Relaxed structures: Zr3N

One point defect at a time was put into Zr3N: N vacancy; Zr vacancy; B interstitial. The perfect cell has 32 atoms. Its lattice was held, and the atoms relaxed.

Zr3N (R-3c), relaxed in r2SCAN+rVV10:
{"group": "R-3c", "cell": {"a": 5.656, "c": 15.687}, "sites": [["N", "6b", 0, 0, 0], ["Zr", "18e", 0, 0.3481, 0.75]]}

A neutral N vacancy in Zr3N (R-3c), 32-atom cell, relaxed in r2SCAN:
{"group": "R-3", "cell": {"a": 11.341, "c": 15.73}, "sites": [["N", "3a", 0, 0, 0], ["N", "9d", 0, 0.5, 0.5], ["N", "9e", 0, 0.5, 0], ["Zr", "18f", 0.0001, 0.8248, 0.7508], ["Zr", "18f", 0.0017, 0.6741, 0.2497], ["Zr", "18f", 0.0036, 0.8332, 0.4164], ["Zr", "18f", 0.0088, 0.1673, 0.9169]]}

A neutral N vacancy in Zr3N (R-3c), 32-atom cell, relaxed in PBEsol:
{"group": "R-3", "cell": {"a": 11.223, "c": 15.549}, "sites": [["N", "3a", 0, 0, 0], ["N", "9d", 0, 0.5, 0.5], ["N", "9e", 0, 0.5, 0], ["Zr", "18f", 0.0001, 0.8254, 0.7507], ["Zr", "18f", 0.0013, 0.6736, 0.25], ["Zr", "18f", 0.0032, 0.833, 0.4165], ["Zr", "18f", 0.0075, 0.1671, 0.9168]]}

A neutral N vacancy in Zr3N (R-3c), 32-atom cell, relaxed in r2SCAN+rVV10:
{"group": "R-3", "cell": {"a": 11.312, "c": 15.687}, "sites": [["N", "3a", 0, 0, 0], ["N", "9d", 0, 0.5, 0.5], ["N", "9e", 0, 0.5, 0], ["Zr", "18f", 0.0001, 0.8251, 0.7507], ["Zr", "18f", 0.0015, 0.6737, 0.2497], ["Zr", "18f", 0.0035, 0.8333, 0.4166], ["Zr", "18f", 0.0084, 0.1673, 0.9169]]}

A neutral Zr vacancy in Zr3N (R-3c), 32-atom cell, relaxed in r2SCAN:
{"group": "C2", "cell": {"a": 12.363, "b": 11.341, "c": 8.388, "beta": 96.7}, "sites": [["N", "4c", 0, 0.002, 0.7504], ["N", "4c", 0.0021, 0.496, 0.2433], ["N", "4c", 0.2434, 0.7469, 0.7421], ["N", "4c", 0.2498, 0.2534, 0.7527], ["Zr", "2a", 0, 0.4122, 0], ["Zr", "2a", 0, 0.9235, 0], ["Zr", "2b", 0, 0.0797, 0.5], ["Zr", "4c", 0.0852, 0.8422, 0.6729], ["Zr", "4c", 0.0867, 0.66, 0.1808], ["Zr", "4c", 0.0879, 0.3404, 0.6784], ["Zr", "4c", 0.091, 0.1614, 0.1761], ["Zr", "4c", 0.1587, 0.584, 0.8218], ["Zr", "4c", 0.1643, 0.0881, 0.8276], ["Zr", "4c", 0.1647, 0.9152, 0.327], ["Zr", "4c", 0.165, 0.4147, 0.3254], ["Zr", "4c", 0.2457, 0.1767, 0.5047], ["Zr", "4c", 0.2467, 0.8231, 0.9964]]}

A neutral Zr vacancy in Zr3N (R-3c), 32-atom cell, relaxed in PBEsol:
{"group": "C2", "cell": {"a": 12.224, "b": 11.223, "c": 8.297, "beta": 96.65}, "sites": [["N", "4c", 0.0001, 0.0017, 0.7503], ["N", "4c", 0.0024, 0.4967, 0.2455], ["N", "4c", 0.2449, 0.748, 0.7434], ["N", "4c", 0.2497, 0.2528, 0.7528], ["Zr", "2a", 0, 0.412, 0], ["Zr", "2a", 0, 0.9225, 0], ["Zr", "2b", 0, 0.0799, 0.5], ["Zr", "4c", 0.0854, 0.8414, 0.6716], ["Zr", "4c", 0.0865, 0.6604, 0.1797], ["Zr", "4c", 0.0873, 0.3397, 0.6785], ["Zr", "4c", 0.0905, 0.162, 0.1756], ["Zr", "4c", 0.1584, 0.5846, 0.8202], ["Zr", "4c", 0.1645, 0.0873, 0.829], ["Zr", "4c", 0.1646, 0.4147, 0.3271], ["Zr", "4c", 0.165, 0.9155, 0.3273], ["Zr", "4c", 0.2462, 0.1758, 0.5043], ["Zr", "4c", 0.247, 0.8243, 0.9962]]}

A neutral Zr vacancy in Zr3N (R-3c), 32-atom cell, relaxed in r2SCAN+rVV10:
{"group": "C2", "cell": {"a": 12.33, "b": 11.312, "c": 8.366, "beta": 96.7}, "sites": [["N", "4c", 0.0001, 0.002, 0.7503], ["N", "4c", 0.0022, 0.4961, 0.244], ["N", "4c", 0.2435, 0.747, 0.7422], ["N", "4c", 0.2499, 0.2533, 0.7527], ["Zr", "2a", 0, 0.4124, 0], ["Zr", "2a", 0, 0.9231, 0], ["Zr", "2b", 0, 0.08, 0.5], ["Zr", "4c", 0.0851, 0.8419, 0.6723], ["Zr", "4c", 0.0864, 0.6602, 0.1808], ["Zr", "4c", 0.0877, 0.3404, 0.6779], ["Zr", "4c", 0.0908, 0.1616, 0.1756], ["Zr", "4c", 0.159, 0.584, 0.822], ["Zr", "4c", 0.1646, 0.0879, 0.8281], ["Zr", "4c", 0.1648, 0.9153, 0.3273], ["Zr", "4c", 0.1652, 0.4148, 0.3261], ["Zr", "4c", 0.2458, 0.1764, 0.5047], ["Zr", "4c", 0.2467, 0.8234, 0.9964]]}

A neutral B interstitial in Zr3N (R-3c), 32-atom cell, relaxed in r2SCAN:
{"group": "R3", "cell": {"a": 11.341, "c": 15.73}, "sites": [["B", "3a", 0, 0, 0.8242], ["N", "3a", 0, 0, 0.0042], ["N", "3a", 0, 0, 0.4993], ["N", "9b", 0.1643, 0.3343, 0.3329], ["N", "9b", 0.1669, 0.833, 0.8338], ["Zr", "9b", 0.0023, 0.6784, 0.2499], ["Zr", "9b", 0.0028, 0.8239, 0.7489], ["Zr", "9b", 0.0046, 0.1652, 0.916], ["Zr", "9b", 0.0062, 0.3388, 0.4182], ["Zr", "9b", 0.0082, 0.8419, 0.4166], ["Zr", "9b", 0.1613, 0.4927, 0.9178], ["Zr", "9b", 0.1648, 0.1596, 0.0845], ["Zr", "9b", 0.167, 0.0081, 0.5816]]}

A neutral B interstitial in Zr3N (R-3c), 32-atom cell, relaxed in PBEsol:
{"group": "R3", "cell": {"a": 11.223, "c": 15.549}, "sites": [["B", "3a", 0, 0, 0.8251], ["N", "3a", 0, 0, 0.0042], ["N", "3a", 0, 0, 0.499], ["N", "9b", 0.1649, 0.334, 0.3327], ["N", "9b", 0.1667, 0.3338, 0.8341], ["Zr", "9b", 0.0021, 0.677, 0.2494], ["Zr", "9b", 0.0034, 0.8246, 0.7484], ["Zr", "9b", 0.0042, 0.1661, 0.9168], ["Zr", "9b", 0.0065, 0.3386, 0.4182], ["Zr", "9b", 0.0069, 0.8408, 0.4162], ["Zr", "9b", 0.1617, 0.4935, 0.9178], ["Zr", "9b", 0.1648, 0.1601, 0.0846], ["Zr", "9b", 0.167, 0.0075, 0.5816]]}

A neutral B interstitial in Zr3N (R-3c), 32-atom cell, relaxed in r2SCAN+rVV10:
{"group": "R3", "cell": {"a": 11.312, "c": 15.687}, "sites": [["B", "3a", 0, 0, 0.8242], ["N", "3a", 0, 0, 0.0042], ["N", "3a", 0, 0, 0.4993], ["N", "9b", 0.1643, 0.3343, 0.3328], ["N", "9b", 0.1669, 0.3338, 0.8338], ["Zr", "9b", 0.0021, 0.6778, 0.2498], ["Zr", "9b", 0.003, 0.824, 0.7486], ["Zr", "9b", 0.0042, 0.1654, 0.9162], ["Zr", "9b", 0.0061, 0.3385, 0.4182], ["Zr", "9b", 0.0078, 0.8415, 0.4166], ["Zr", "9b", 0.1617, 0.4932, 0.9178], ["Zr", "9b", 0.1648, 0.16, 0.0845], ["Zr", "9b", 0.167, 0.0078, 0.5816]]}
